Relaxed structures from a DFT study of an O vacancy holding one H in amorphous In-Ga-Zn oxide (In:Ga:Zn = 2:1:2)

They can include metastable forms and reference structures, such as a clean host or a free molecule. Learned potentials proposed many of the starting structures, and made any amorphous part.

A periodic cell (Ga14HIn28O90Zn28, charge +1), relaxed in r2SCAN:
161
Lattice="12.6937 0 0 0 12.6937 0 0 0 12.6937" pbc="T T T"
O 10.099 0.413 0.154
Zn 12.399 4.346 0.172
In 10.465 9.145 0.281
Zn 6.921 10.092 0.301
O 8.868 10.63 0.374
O 3.87 6.469 0.6
Ga 5.619 6.818 0.582
O 6.958 8.203 0.553
O 0.416 12.485 0.629
O 2.79 1.85 1.201
In 2.866 4.712 1.23
In 1.158 10.584 1.241
Ga 4.646 2.047 1.313
O 1.915 8.624 1.312
O 5.872 11.374 1.359
In 11.645 1.134 1.521
Ga 9.136 12.101 1.504
O 4.795 3.855 1.553
In 12.629 7.383 1.685
O 12.025 5.158 1.835
O 11.967 9.75 1.799
In 8.219 3.078 1.91
O 10.033 7.817 1.893
O 8.004 0.903 2.009
In 8.155 7.083 2.049
O 6.258 6.221 2.236
O 1.734 6.296 2.232
O 10.231 2.645 2.353
In 4.214 10.725 2.454
O 4.435 8.695 2.619
O 5.048 0.944 2.709
O 10.604 12.258 2.738
Ga 2.83 7.729 2.803
Ga 6.57 12.479 2.836
Ga 10.774 4.339 2.885
O 9.137 5.226 2.859
O 2.283 11.299 2.879
O 8.097 11.351 2.986
In 2.009 1.765 3.107
O 0.018 1.588 3.241
O 2.366 3.81 3.156
O 7.097 3.616 3.47
In 5.234 4.656 3.515
Zn 11.383 10.528 3.497
Zn 10.38 7.4 3.747
O 7.589 8.291 3.709
In 0.932 5.17 3.775
O 12.306 7.132 3.762
In 9.255 0.608 4.023
O 3.847 6.388 3.96
In 5.653 7.656 3.994
O 5.255 11.407 4.149
O 2.078 8.513 4.418
O 11.842 4.155 4.45
In 8.305 10.049 4.513
O 7.149 0.726 4.581
O 10.195 9.209 4.635
Zn 8.205 5.24 4.717
Zn 1.883 10.682 4.697
In 4.652 0.706 4.802
O 2.59 0.928 4.924
Zn 11.918 2.118 4.914
O 4.903 2.918 4.888
O 6.377 5.882 5.013
Zn 6.877 2.636 5.101
Zn 0.179 8.504 5.068
O 12.583 10.534 5.057
O 10.014 2.055 5.254
O 9.82 6.309 5.337
O 9.455 11.908 5.618
O 1.159 5.745 5.796
In 3.038 7.257 5.892
O 4.993 8.258 6.025
In 11.694 5.551 6.106
O 7.963 3.867 6.205
O 7.133 10.436 6.177
O 12.588 0.82 6.262
Zn 3.892 3.619 6.313
O 2.933 10.753 6.282
In 4.972 10.431 6.391
Ga 1.625 1.36 6.454
In 9.903 8.129 6.5
In 7.424 12.541 6.53
O 11.9 7.638 6.58
In 11.345 11.623 6.62
Ga 9.51 3.011 6.702
O 1.952 3.181 6.675
Zn 6.291 6.771 6.744
O 5.182 12.61 6.677
H 6.952 1.666 6.858
O 3.602 5.494 6.99
O 7.98 7.774 7.227
O 10.932 3.995 7.272
Ga 1.796 4.891 7.43
O 1.935 8.125 7.534
O 9.989 9.832 7.773
Zn 1.967 10.199 7.841
O 4.766 2.894 7.908
O 2.217 0.837 8.148
Zn 4.28 0.901 8.084
In 6.826 3.267 8.085
In 7.874 9.742 8.147
O 0.117 10.833 8.15
O 6.616 5.406 8.242
Zn 0.221 7.517 8.216
O 8.766 2.357 8.294
O 0.317 5.55 8.414
O 8.116 12.054 8.446
O 10.974 0.054 8.484
O 5.92 10.525 8.576
Zn 0.328 0.011 8.735
Zn 8.066 6.633 8.901
In 4.645 5.193 9.039
Ga 9.46 0.835 9.127
O 2.681 4.475 9.229
Zn 2.855 7.939 9.241
Zn 11.291 9.971 9.239
Zn 2.127 2.533 9.266
In 11.08 4.237 9.325
O 4.622 7.243 9.266
O 3.159 9.916 9.399
O 9.774 5.948 9.465
O 5.466 0.678 9.631
O 11.877 8.118 9.73
Ga 6.729 12.05 9.744
O 0.3 3.166 9.767
O 7.347 8.387 9.78
In 5.313 9.12 10.045
O 10.425 2.289 10.348
O 5.826 3.574 10.252
In 1.196 5.253 10.501
O 0.452 0.456 10.647
O 8.392 0.414 10.656
O 3.106 1.947 10.834
Ga 4.933 2.028 10.786
Ga 10.832 6.883 10.806
O 1.892 7.248 10.8
Ga 12.157 2.008 10.923
O 11.774 5.261 11.113
O 10.891 10.559 11.104
Zn 0.49 8.563 11.169
Zn 2.973 10.489 11.211
O 6.382 11.036 11.26
Zn 7.696 7.529 11.478
Zn 9.399 11.694 11.458
Zn 12.377 11.64 11.633
Zn 6.889 4.249 11.705
O 9.524 7.79 11.679
O 6.486 6.052 11.816
O 1.077 10.257 11.767
Zn 9.137 1.852 11.859
O 4.326 9.104 11.872
In 2.018 0.829 12.254
O 1.585 4.525 12.377
O 12.014 7.711 12.446
Zn 2.935 7.875 12.406
Zn 5.187 12.179 12.363
O 5.469 1.453 12.47
O 3.284 11.867 12.524
O 8.243 3.342 12.587
O 12.359 2.414 12.684

A periodic cell (Ga14HIn28O90Zn28, charge +1), relaxed in HSE06:
161
Lattice="12.6937 0 0 0 12.6937 0 0 0 12.6937" pbc="T T T"
O 10.092 0.421 0.176
Zn 12.391 4.37 0.182
In 10.466 9.143 0.265
Zn 6.911 10.104 0.278
O 8.868 10.63 0.381
O 6.938 8.216 0.535
O 3.886 6.465 0.599
Ga 5.634 6.799 0.572
O 0.426 12.496 0.631
O 2.792 1.776 1.234
In 1.16 10.587 1.238
Ga 4.625 2.054 1.335
In 2.842 4.754 1.254
O 1.925 8.634 1.311
O 5.862 11.361 1.376
In 11.625 1.147 1.51
Ga 9.143 12.075 1.518
O 4.739 3.86 1.596
In 12.62 7.422 1.7
In 8.175 2.905 1.833
O 11.992 5.189 1.838
O 11.987 9.755 1.788
O 9.983 7.939 1.909
O 7.979 0.826 1.987
In 8.129 7.186 2.064
O 6.274 6.249 2.234
O 1.714 6.325 2.245
O 10.19 2.724 2.303
In 4.218 10.717 2.472
O 5.116 0.985 2.723
O 4.416 8.705 2.652
O 10.601 12.25 2.744
Ga 2.818 7.74 2.813
Ga 10.724 4.388 2.887
O 2.292 11.264 2.872
Ga 6.569 12.439 2.86
O 9.255 5.511 3.048
O 8.12 11.342 3.045
In 1.955 1.792 3.101
O 2.249 3.821 3.109
O 12.671 1.577 3.226
O 7.192 3.676 3.375
In 5.309 4.685 3.487
Zn 11.355 10.463 3.493
O 7.524 8.328 3.726
In 0.862 5.196 3.758
O 12.271 7.137 3.752
Zn 10.332 7.278 3.76
O 3.854 6.385 3.954
In 5.623 7.657 4.012
In 9.272 0.503 4.081
O 5.262 11.445 4.134
O 2.055 8.493 4.429
O 11.799 4.173 4.454
O 7.194 0.734 4.597
O 10.168 9.138 4.647
In 8.309 10.018 4.556
Zn 1.865 10.642 4.687
In 4.655 0.742 4.781
O 4.956 2.953 4.85
Zn 8.235 5.301 4.799
O 2.605 0.984 4.9
Zn 11.9 2.142 4.897
Zn 6.935 2.656 4.986
O 6.382 5.889 5.018
Zn 0.149 8.481 5.078
O 12.562 10.522 5.053
O 10.005 2.005 5.252
O 9.835 6.291 5.524
O 9.481 11.846 5.667
O 1.145 5.73 5.781
In 3.027 7.246 5.885
O 4.967 8.266 6.024
O 12.61 0.828 6.226
O 7.973 3.82 6.178
In 11.706 5.535 6.164
O 7.108 10.45 6.182
Zn 3.911 3.635 6.271
O 2.933 10.737 6.266
Ga 1.637 1.376 6.441
In 4.959 10.437 6.399
In 9.924 8.132 6.545
In 7.39 12.537 6.542
O 11.918 7.639 6.603
In 11.396 11.652 6.608
O 5.156 12.619 6.648
Ga 9.524 2.983 6.695
O 1.977 3.186 6.659
Zn 6.272 6.791 6.752
H 6.949 1.622 6.923
O 3.597 5.495 6.973
O 7.96 7.794 7.22
O 10.948 3.947 7.285
Ga 1.804 4.884 7.417
O 1.949 8.1 7.537
O 9.954 9.79 7.832
Zn 1.972 10.168 7.831
O 4.781 2.913 7.877
In 6.837 3.258 8.037
O 2.218 0.854 8.136
Zn 4.295 0.923 8.074
O 0.122 10.841 8.141
O 6.623 5.381 8.224
Zn 0.234 7.501 8.227
In 7.858 9.735 8.151
O 8.77 2.349 8.285
O 0.32 5.53 8.396
O 8.096 12.044 8.443
O 10.984 0.061 8.454
O 5.912 10.516 8.582
Zn 0.341 0.011 8.746
Zn 8.073 6.626 8.869
In 4.652 5.159 9.01
Ga 9.46 0.817 9.092
O 2.684 4.483 9.22
O 4.631 7.202 9.249
Zn 2.867 7.909 9.245
Zn 11.29 9.968 9.246
Zn 2.133 2.537 9.273
In 11.091 4.232 9.325
O 3.167 9.888 9.382
O 9.78 5.936 9.454
O 5.459 0.683 9.636
O 11.895 8.119 9.738
Ga 6.715 12.049 9.738
O 0.32 3.182 9.786
O 7.331 8.377 9.777
In 5.305 9.081 10.012
O 5.799 3.574 10.241
O 10.459 2.301 10.318
In 1.207 5.238 10.509
O 8.432 0.41 10.63
O 0.456 0.469 10.654
O 3.101 1.946 10.846
Ga 4.925 2.031 10.793
Ga 10.834 6.883 10.781
O 1.892 7.232 10.802
Ga 12.175 2.025 10.932
O 11.786 5.274 11.093
O 10.903 10.571 11.115
Zn 0.493 8.545 11.195
Zn 2.985 10.471 11.196
O 6.398 11.075 11.269
Zn 7.709 7.539 11.479
Zn 9.403 11.698 11.477
Zn 12.399 11.639 11.64
Zn 6.894 4.239 11.666
O 9.539 7.801 11.651
Zn 9.181 1.854 11.803
O 6.531 6.041 11.838
O 4.336 9.087 11.83
O 1.092 10.25 11.773
In 2.04 0.806 12.256
O 1.583 4.535 12.393
Zn 2.949 7.871 12.411
Zn 5.204 12.203 12.382
O 5.452 1.484 12.486
O 12.009 7.711 12.469
O 3.304 11.868 12.48
O 8.229 3.302 12.55
O 12.311 2.437 12.69

A periodic cell (Ga14HIn28O90Zn28, charge +1), relaxed in r2SCAN:
161
Lattice="12.6937 0 0 0 12.6937 0 0 0 12.6937" pbc="T T T"
Zn 12.212 4.365 0.135
O 10.135 0.281 0.178
In 10.399 9.233 0.21
Zn 6.453 9.867 0.164
O 3.976 6.408 0.423
Ga 5.766 6.468 0.506
O 6.931 8.064 0.494
O 8.715 10.541 0.466
O 0.384 12.623 0.647
O 2.819 1.739 1.231
In 2.825 4.819 1.219
O 2.405 9.037 1.294
In 1.093 10.679 1.263
Ga 4.638 2.079 1.37
O 5.78 11.295 1.363
In 11.552 1.173 1.538
Ga 9.119 12.012 1.502
O 4.714 3.889 1.605
In 8.079 2.862 1.731
In 12.316 7.357 1.687
O 11.92 5.181 1.813
O 10.071 7.864 1.846
O 12 9.727 1.814
O 7.952 0.768 2.016
In 8.171 7.138 2.019
O 1.66 6.533 2.091
O 10.139 2.758 2.186
O 6.302 6.185 2.26
In 4.057 10.692 2.406
O 5.189 1.021 2.759
Ga 2.845 7.84 2.792
O 4.512 8.738 2.754
O 10.575 12.207 2.752
Ga 6.5 12.335 2.812
Ga 10.678 4.351 2.923
O 2.21 11.463 2.913
O 2.222 3.867 3.047
In 2 1.778 3.108
O 9.267 5.543 3.146
O 0 1.641 3.172
O 8.073 11.356 3.159
O 7.191 3.65 3.34
In 5.292 4.669 3.502
Zn 11.347 10.483 3.508
In 0.872 5.285 3.67
O 7.64 8.248 3.74
O 12.238 7.112 3.776
Zn 10.274 7.268 3.845
O 3.825 6.393 3.894
In 5.693 7.624 4.001
In 9.202 0.483 4.066
O 5.199 11.459 4.134
O 11.846 4.195 4.424
O 2.069 8.572 4.403
In 8.339 9.973 4.616
O 10.223 9.131 4.654
Zn 1.887 10.749 4.714
In 4.774 0.787 4.857
O 7.22 0.838 4.864
O 2.682 1.042 4.94
O 10.014 2.146 4.937
Zn 11.942 2.169 4.854
O 4.971 2.986 4.895
Zn 8.246 5.335 4.907
Zn 6.96 2.757 5.018
Zn 0.168 8.528 5.011
O 12.602 10.565 5.033
O 6.379 5.859 5.051
O 9.848 6.274 5.626
O 1.234 5.724 5.713
O 9.57 11.872 5.701
In 3.049 7.236 5.826
O 4.994 8.281 6.009
O 12.62 0.885 6.189
In 11.76 5.523 6.161
O 7.159 10.494 6.232
O 7.977 3.801 6.289
In 5.02 10.502 6.279
O 2.983 10.805 6.282
Zn 4.055 3.677 6.388
Ga 1.664 1.376 6.46
Ga 9.547 2.864 6.53
O 11.99 7.685 6.533
In 9.989 8.133 6.628
In 11.504 11.641 6.61
In 7.653 12.562 6.705
O 5.361 0.047 6.773
Zn 6.24 6.834 6.763
O 2.093 3.155 6.888
O 3.649 5.519 6.977
O 10.926 3.827 7.206
O 7.973 7.846 7.187
Ga 1.826 4.95 7.395
O 2.005 8.056 7.534
O 8.775 1.535 7.611
O 9.997 9.827 7.846
Zn 2.085 10.105 7.826
O 5.013 3.003 7.973
O 2.268 0.796 8.138
Zn 4.36 1.087 8.089
O 0.252 10.776 8.113
O 0.194 5.566 8.196
Zn 0.22 7.588 8.189
In 7.868 9.718 8.198
O 6.577 5.606 8.258
In 7.173 3.48 8.41
O 5.676 10.386 8.533
O 11.138 12.532 8.58
O 7.928 11.829 8.684
Zn 8.128 6.654 8.839
Zn 0.574 12.538 8.846
Ga 9.764 0.909 9.03
Zn 2.136 2.612 9.138
In 4.653 5.079 9.063
In 11.2 4.407 9.181
O 2.597 4.623 9.203
O 9.946 6.165 9.253
Zn 2.702 7.773 9.307
Zn 11.282 10.137 9.287
O 4.439 7.059 9.531
O 3.068 9.753 9.513
Ga 6.287 11.823 9.575
O 5.352 0.684 9.749
O 12.015 8.275 9.729
O 0.39 3.309 9.758
O 7.277 8.373 9.784
In 5.209 8.889 9.932
O 10.529 2.397 9.969
H 7.814 0.995 10.477
O 8.712 0.662 10.625
O 0.404 0.485 10.685
O 5.286 3.809 10.665
In 1.274 5.26 10.668
Ga 10.921 7.033 10.71
O 2.954 1.941 10.79
Ga 12.216 2.091 10.759
Ga 4.767 2.091 10.883
O 11.818 5.381 11.046
O 1.908 7.275 11.02
O 10.668 10.688 11.108
Zn 0.572 8.688 11.236
Zn 2.955 10.527 11.23
Zn 7.102 4.044 11.268
O 6.716 11.294 11.308
Zn 7.757 7.463 11.444
Zn 8.853 11.507 11.417
O 9.557 7.902 11.524
O 0.988 10.452 11.788
Zn 12.1 11.795 11.753
Zn 9.685 2 11.93
O 6.902 5.816 11.919
O 4.605 9.29 11.879
In 2.037 0.771 12.241
O 8.297 3.17 12.438
O 12.003 7.829 12.415
Zn 5.304 12.271 12.394
O 5.456 1.513 12.514
O 11.707 2.516 12.475
O 1.458 4.334 12.483
Zn 3.187 8.018 12.461
O 3.391 11.902 12.451

A periodic cell (Ga14HIn28O90Zn28, charge +1), relaxed in HSE06:
161
Lattice="12.6937 0 0 0 12.6937 0 0 0 12.6937" pbc="T T T"
Zn 12.221 4.384 0.138
O 10.157 0.314 0.197
In 10.402 9.227 0.216
Zn 6.344 9.848 0.15
O 3.985 6.383 0.415
Ga 5.771 6.463 0.497
O 6.917 8.072 0.492
O 8.771 10.565 0.479
O 0.406 12.605 0.655
In 2.818 4.832 1.242
O 2.83 1.688 1.273
O 2.289 8.93 1.264
In 1.105 10.647 1.254
Ga 4.635 2.075 1.398
O 5.773 11.301 1.384
In 11.576 1.18 1.534
Ga 9.154 12.031 1.507
O 4.675 3.879 1.648
In 8.116 2.84 1.729
In 12.335 7.376 1.688
O 11.903 5.212 1.804
O 10.047 7.874 1.846
O 11.997 9.737 1.812
O 7.972 0.762 2.021
In 8.152 7.167 2.029
O 1.65 6.503 2.119
O 10.161 2.785 2.174
O 6.301 6.193 2.249
In 4.105 10.729 2.501
O 4.467 8.754 2.733
O 5.214 1.017 2.778
Ga 2.81 7.845 2.789
O 10.585 12.225 2.768
Ga 6.534 12.352 2.813
Ga 10.666 4.385 2.908
O 2.223 11.387 2.906
O 2.182 3.878 3.045
In 1.999 1.816 3.129
O 9.251 5.564 3.148
O 0.012 1.642 3.161
O 8.091 11.369 3.185
O 7.19 3.631 3.301
In 5.325 4.673 3.496
Zn 11.336 10.48 3.507
In 0.846 5.291 3.679
O 7.573 8.282 3.714
O 12.23 7.134 3.76
Zn 10.274 7.277 3.835
O 3.827 6.404 3.889
In 5.651 7.627 3.98
In 9.22 0.452 4.101
O 5.236 11.473 4.166
O 11.821 4.218 4.417
O 2.058 8.555 4.413
In 8.295 9.963 4.613
O 10.174 9.137 4.655
Zn 1.877 10.709 4.721
Zn 11.932 2.182 4.827
In 4.797 0.802 4.868
O 7.247 0.832 4.887
O 2.709 1.059 4.933
O 10.013 2.132 4.938
O 4.99 2.996 4.892
Zn 8.253 5.349 4.919
Zn 6.981 2.755 4.989
O 6.381 5.873 5.023
Zn 0.159 8.514 5.026
O 12.59 10.556 5.036
O 9.847 6.294 5.628
O 1.206 5.731 5.705
O 9.6 11.873 5.736
In 3.046 7.235 5.822
O 4.981 8.29 5.987
O 12.649 0.896 6.154
In 11.739 5.524 6.165
O 7.159 10.495 6.243
O 7.985 3.795 6.274
In 5.026 10.51 6.306
O 2.996 10.788 6.278
Zn 4.053 3.686 6.379
Ga 1.683 1.392 6.452
Ga 9.545 2.858 6.527
O 11.96 7.682 6.536
In 9.973 8.155 6.615
In 11.548 11.691 6.596
Zn 6.235 6.841 6.74
In 7.674 12.552 6.722
O 5.367 0.051 6.773
O 2.09 3.17 6.85
O 3.626 5.527 6.963
O 10.907 3.837 7.211
O 7.965 7.849 7.181
Ga 1.815 4.948 7.378
O 1.988 8.04 7.525
O 8.805 1.515 7.603
Zn 2.079 10.088 7.818
O 9.959 9.784 7.893
O 4.997 3.012 7.971
O 2.268 0.826 8.136
Zn 4.384 1.093 8.098
O 0.253 10.793 8.103
O 0.178 5.551 8.171
O 6.556 5.603 8.233
Zn 0.203 7.567 8.18
In 7.854 9.706 8.21
In 7.171 3.491 8.406
O 5.664 10.374 8.545
O 11.174 12.574 8.55
O 7.896 11.811 8.686
Zn 8.118 6.643 8.817
Zn 0.579 12.553 8.852
Ga 9.81 0.942 9.023
In 4.65 5.065 9.058
Zn 2.145 2.619 9.158
In 11.207 4.411 9.18
O 2.59 4.63 9.191
O 9.925 6.134 9.282
Zn 2.706 7.758 9.291
Zn 11.28 10.117 9.281
O 4.438 7.04 9.52
O 3.073 9.732 9.495
Ga 6.274 11.812 9.59
O 12.012 8.258 9.73
O 5.339 0.673 9.771
O 0.396 3.318 9.765
O 7.259 8.362 9.781
In 5.196 8.864 9.916
O 10.553 2.413 9.982
H 7.868 0.973 10.446
O 8.758 0.639 10.601
O 0.417 0.498 10.697
O 5.294 3.802 10.653
In 1.285 5.248 10.675
Ga 10.912 7.025 10.705
O 2.953 1.956 10.822
Ga 12.238 2.105 10.775
Ga 4.766 2.095 10.899
O 11.835 5.388 11.034
O 1.897 7.258 10.995
O 10.692 10.692 11.106
Zn 0.561 8.666 11.244
Zn 2.951 10.515 11.211
Zn 7.112 4.053 11.274
O 6.71 11.288 11.32
Zn 8.868 11.492 11.421
Zn 7.763 7.483 11.453
O 9.565 7.912 11.522
O 1.002 10.432 11.787
Zn 12.13 11.786 11.753
Zn 9.698 2.007 11.924
O 6.917 5.824 11.922
O 4.581 9.259 11.855
In 2.054 0.761 12.259
O 8.289 3.144 12.443
O 11.993 7.827 12.432
O 3.409 11.913 12.39
Zn 5.315 12.291 12.407
O 5.445 1.531 12.536
O 11.733 2.527 12.484
O 1.47 4.356 12.495
Zn 3.166 7.978 12.457

A periodic cell (Ga14HIn28O90Zn28, charge +1), relaxed in r2SCAN:
161
Lattice="12.6937 0 0 0 12.6937 0 0 0 12.6937" pbc="T T T"
O 10.04 0.297 0.129
Zn 12.315 4.366 0.059
In 10.472 9.157 0.291
Zn 6.817 10.028 0.337
O 3.932 6.345 0.355
Ga 5.681 6.635 0.535
O 6.905 8.152 0.526
O 8.787 10.562 0.452
O 0.374 12.555 0.627
In 2.891 4.672 1.146
O 2.803 1.86 1.171
In 1.163 10.637 1.237
Ga 4.665 2.048 1.317
O 1.923 8.659 1.326
In 11.58 1.183 1.45
O 5.872 11.392 1.386
Ga 9.109 12.056 1.534
O 4.816 3.853 1.562
In 12.667 7.38 1.631
O 12.036 5.225 1.711
O 10.02 7.797 1.847
O 11.98 9.77 1.791
In 8.222 3.139 1.898
O 8.002 0.916 2.043
In 8.139 7.044 1.992
O 10.257 2.713 2.197
O 1.81 6.305 2.161
O 6.21 6.223 2.274
In 4.21 10.759 2.482
O 4.422 8.729 2.654
O 10.606 12.27 2.713
O 5.075 1.003 2.76
Ga 10.809 4.38 2.769
O 9.135 5.206 2.776
Ga 2.818 7.775 2.836
O 2.282 11.348 2.886
Ga 6.555 12.502 2.855
O 0.054 1.6 3.127
In 2.054 1.739 3.09
O 2.434 3.797 3.116
O 8.093 11.411 3.085
O 7.107 3.665 3.481
In 5.194 4.65 3.528
Zn 11.395 10.565 3.479
In 1.039 5.182 3.727
O 12.335 7.119 3.714
Zn 10.393 7.428 3.69
O 7.602 8.286 3.651
In 9.258 0.603 4.017
O 3.823 6.412 3.982
In 5.67 7.651 3.981
O 5.289 11.478 4.164
O 11.923 4.174 4.301
O 2.077 8.545 4.439
In 8.337 9.999 4.511
O 10.239 9.201 4.617
O 7.213 0.849 4.749
Zn 8.197 5.208 4.703
Zn 1.923 10.705 4.708
Zn 11.959 2.125 4.785
In 4.703 0.754 4.875
O 2.62 0.942 4.932
O 4.909 2.949 4.942
O 10.049 2.215 4.976
O 6.373 5.867 5.015
Zn 0.167 8.521 5.011
O 12.628 10.553 5.018
Zn 6.87 2.741 5.143
O 9.805 6.304 5.251
O 9.576 11.919 5.608
O 1.177 5.7 5.766
In 11.687 5.541 5.918
In 3.082 7.281 5.896
O 5.023 8.286 6.012
O 12.576 0.885 6.214
O 7.193 10.451 6.166
O 7.981 3.803 6.305
O 3.04 10.833 6.253
In 5.063 10.483 6.412
Ga 1.634 1.371 6.454
Zn 4.049 3.648 6.471
O 11.921 7.596 6.503
In 9.921 8.088 6.505
Ga 9.54 2.86 6.592
In 11.464 11.631 6.581
In 7.624 12.541 6.565
O 5.39 0.045 6.745
Zn 6.266 6.759 6.742
O 2.065 3.158 6.792
O 3.631 5.53 7.029
O 10.908 3.965 7.142
O 7.979 7.754 7.171
Ga 1.835 4.915 7.405
O 1.993 8.149 7.519
O 8.745 1.492 7.593
O 9.983 9.766 7.756
Zn 2.101 10.213 7.804
O 5.043 2.942 7.99
O 2.248 0.802 8.127
Zn 4.377 1.018 8.106
Zn 0.224 7.644 8.143
In 7.85 9.656 8.142
O 0.243 10.8 8.053
O 6.562 5.556 8.291
O 0.39 5.664 8.393
In 7.153 3.444 8.451
O 8.053 11.8 8.501
O 5.84 10.453 8.555
O 11.01 12.392 8.621
Zn 0.514 12.555 8.809
Zn 8.087 6.643 8.883
Ga 9.401 0.46 9.016
In 11.329 4.608 9.051
In 4.634 5.171 9.125
Zn 2.042 2.545 9.205
O 2.628 4.468 9.218
Zn 11.257 10.128 9.201
O 9.93 6.195 9.259
Zn 2.831 7.951 9.263
O 3.137 9.923 9.442
O 4.548 7.202 9.489
O 0.149 3.153 9.589
O 5.38 0.637 9.734
O 11.96 8.269 9.683
Ga 6.613 11.972 9.738
O 7.314 8.358 9.788
H 9.634 2.822 10.022
O 10.207 2.037 10.142
In 5.287 9.097 10.101
O 8.304 0.255 10.611
O 0.343 0.488 10.634
O 5.3 3.776 10.639
In 1.29 5.353 10.551
Ga 10.905 7.037 10.737
O 2.964 1.861 10.774
Ga 4.788 2.034 10.834
Ga 12.036 2.043 10.768
O 1.892 7.326 10.869
O 11.825 5.369 11.007
O 10.848 10.543 11.141
Zn 0.517 8.68 11.155
Zn 2.952 10.52 11.242
O 6.329 10.969 11.27
Zn 6.932 4.102 11.527
Zn 7.741 7.522 11.477
Zn 9.253 11.527 11.474
O 9.559 7.878 11.602
Zn 12.256 11.704 11.68
O 1.04 10.375 11.777
O 4.31 9.198 11.938
Zn 8.847 1.568 11.95
O 6.878 5.9 12.032
In 1.977 0.812 12.252
O 1.544 4.41 12.346
O 12.041 7.767 12.405
Zn 5.149 12.144 12.365
O 5.422 1.403 12.471
O 12.037 2.48 12.511
O 8.208 3.192 12.548
Zn 3.001 7.905 12.461
O 3.242 11.861 12.609

A periodic cell (Ga14HIn28O90Zn28, charge +1), relaxed in HSE06:
161
Lattice="12.6937 0 0 0 12.6937 0 0 0 12.6937" pbc="T T T"
Zn 12.327 4.366 0.045
O 10.034 0.314 0.144
In 10.472 9.152 0.296
Zn 6.828 10.037 0.334
O 3.934 6.355 0.391
Ga 5.685 6.636 0.529
O 6.903 8.155 0.531
O 8.8 10.572 0.469
O 0.383 12.549 0.631
O 2.804 1.796 1.211
In 2.874 4.702 1.168
In 1.162 10.622 1.239
Ga 4.649 2.045 1.345
O 1.919 8.648 1.332
In 11.58 1.187 1.438
O 5.871 11.388 1.407
Ga 9.117 12.066 1.547
O 4.761 3.848 1.604
In 12.679 7.385 1.628
O 12.021 5.255 1.679
O 11.98 9.777 1.789
In 8.241 3.099 1.896
O 9.978 7.835 1.857
In 8.122 7.057 2.003
O 8.022 0.905 2.076
O 10.275 2.748 2.159
O 1.8 6.313 2.187
O 6.212 6.221 2.265
In 4.232 10.749 2.511
Ga 10.801 4.416 2.737
O 4.412 8.729 2.679
O 10.603 12.277 2.721
O 5.117 1.02 2.78
O 9.137 5.24 2.781
Ga 2.813 7.775 2.847
O 2.299 11.295 2.874
Ga 6.568 12.501 2.874
O 0.037 1.573 3.122
In 2.021 1.76 3.1
O 2.346 3.801 3.085
O 8.102 11.408 3.107
O 7.127 3.657 3.456
In 5.234 4.653 3.522
Zn 11.385 10.563 3.481
In 1.016 5.202 3.741
O 12.321 7.135 3.697
Zn 10.384 7.439 3.686
O 7.566 8.286 3.651
In 9.268 0.57 4.047
O 3.827 6.404 3.988
In 5.654 7.636 3.981
O 5.295 11.493 4.17
O 11.897 4.198 4.277
O 2.07 8.52 4.453
In 8.306 9.978 4.507
O 10.205 9.205 4.628
Zn 8.208 5.204 4.699
Zn 1.922 10.673 4.7
O 7.236 0.838 4.766
Zn 11.943 2.145 4.76
In 4.702 0.765 4.869
O 2.629 0.97 4.923
O 4.921 2.96 4.933
O 10.041 2.204 4.971
O 6.378 5.862 5.001
Zn 0.158 8.506 5.023
O 12.623 10.547 5.018
Zn 6.884 2.735 5.121
O 9.798 6.321 5.259
O 9.61 11.92 5.637
O 1.129 5.69 5.769
In 11.655 5.537 5.907
In 3.095 7.289 5.9
O 5.022 8.288 6.001
O 12.596 0.91 6.197
O 7.192 10.454 6.164
O 3.057 10.811 6.237
O 7.99 3.791 6.296
In 5.07 10.489 6.42
Ga 1.649 1.399 6.45
Zn 4.056 3.665 6.461
O 11.895 7.584 6.505
In 9.91 8.101 6.504
Ga 9.542 2.85 6.591
In 11.512 11.69 6.567
In 7.633 12.53 6.567
O 5.392 0.054 6.731
Zn 6.272 6.757 6.73
O 2.072 3.18 6.759
O 3.607 5.542 7.021
O 10.897 3.977 7.144
O 7.972 7.756 7.166
Ga 1.827 4.917 7.397
O 1.984 8.136 7.512
O 8.776 1.464 7.578
O 9.935 9.712 7.809
Zn 2.106 10.194 7.786
O 5.055 2.969 7.983
O 0.257 10.826 8.029
O 2.254 0.837 8.123
Zn 4.422 1.048 8.107
Zn 0.211 7.633 8.135
In 7.832 9.646 8.149
O 6.549 5.558 8.282
O 0.406 5.663 8.409
In 7.174 3.467 8.457
O 8.026 11.795 8.496
O 5.836 10.436 8.554
O 11.002 12.359 8.613
Zn 0.56 12.555 8.816
Zn 8.086 6.641 8.869
Ga 9.398 0.429 9.002
In 11.348 4.624 9.044
In 4.636 5.153 9.123
Zn 2.039 2.554 9.236
O 2.624 4.47 9.219
Zn 11.241 10.144 9.191
O 9.926 6.171 9.279
Zn 2.829 7.947 9.259
O 3.14 9.913 9.425
O 4.536 7.178 9.483
O 0.122 3.137 9.571
O 5.388 0.647 9.749
O 11.957 8.273 9.681
O 7.303 8.349 9.79
Ga 6.614 11.974 9.753
H 9.655 2.791 9.936
In 5.281 9.069 10.079
O 10.198 2.014 10.165
O 8.321 0.231 10.599
O 0.349 0.484 10.633
O 5.294 3.773 10.643
In 1.306 5.368 10.555
Ga 10.904 7.038 10.728
O 2.959 1.863 10.801
Ga 12.037 2.032 10.763
Ga 4.782 2.038 10.856
O 1.889 7.332 10.869
O 11.85 5.384 10.992
Zn 0.5 8.672 11.162
Zn 2.962 10.504 11.229
O 10.864 10.544 11.155
O 6.328 10.978 11.278
Zn 6.944 4.116 11.514
Zn 7.75 7.534 11.488
Zn 9.278 11.534 11.501
O 9.57 7.88 11.603
Zn 12.286 11.691 11.683
O 1.057 10.358 11.791
Zn 8.874 1.586 11.905
O 4.317 9.177 11.904
O 6.865 5.913 12.016
In 1.99 0.795 12.268
O 1.56 4.436 12.348
O 12.034 7.771 12.423
Zn 5.157 12.152 12.384
O 5.401 1.415 12.494
O 12.05 2.475 12.5
Zn 3.007 7.902 12.461
O 8.171 3.164 12.562
O 3.252 11.861 12.57
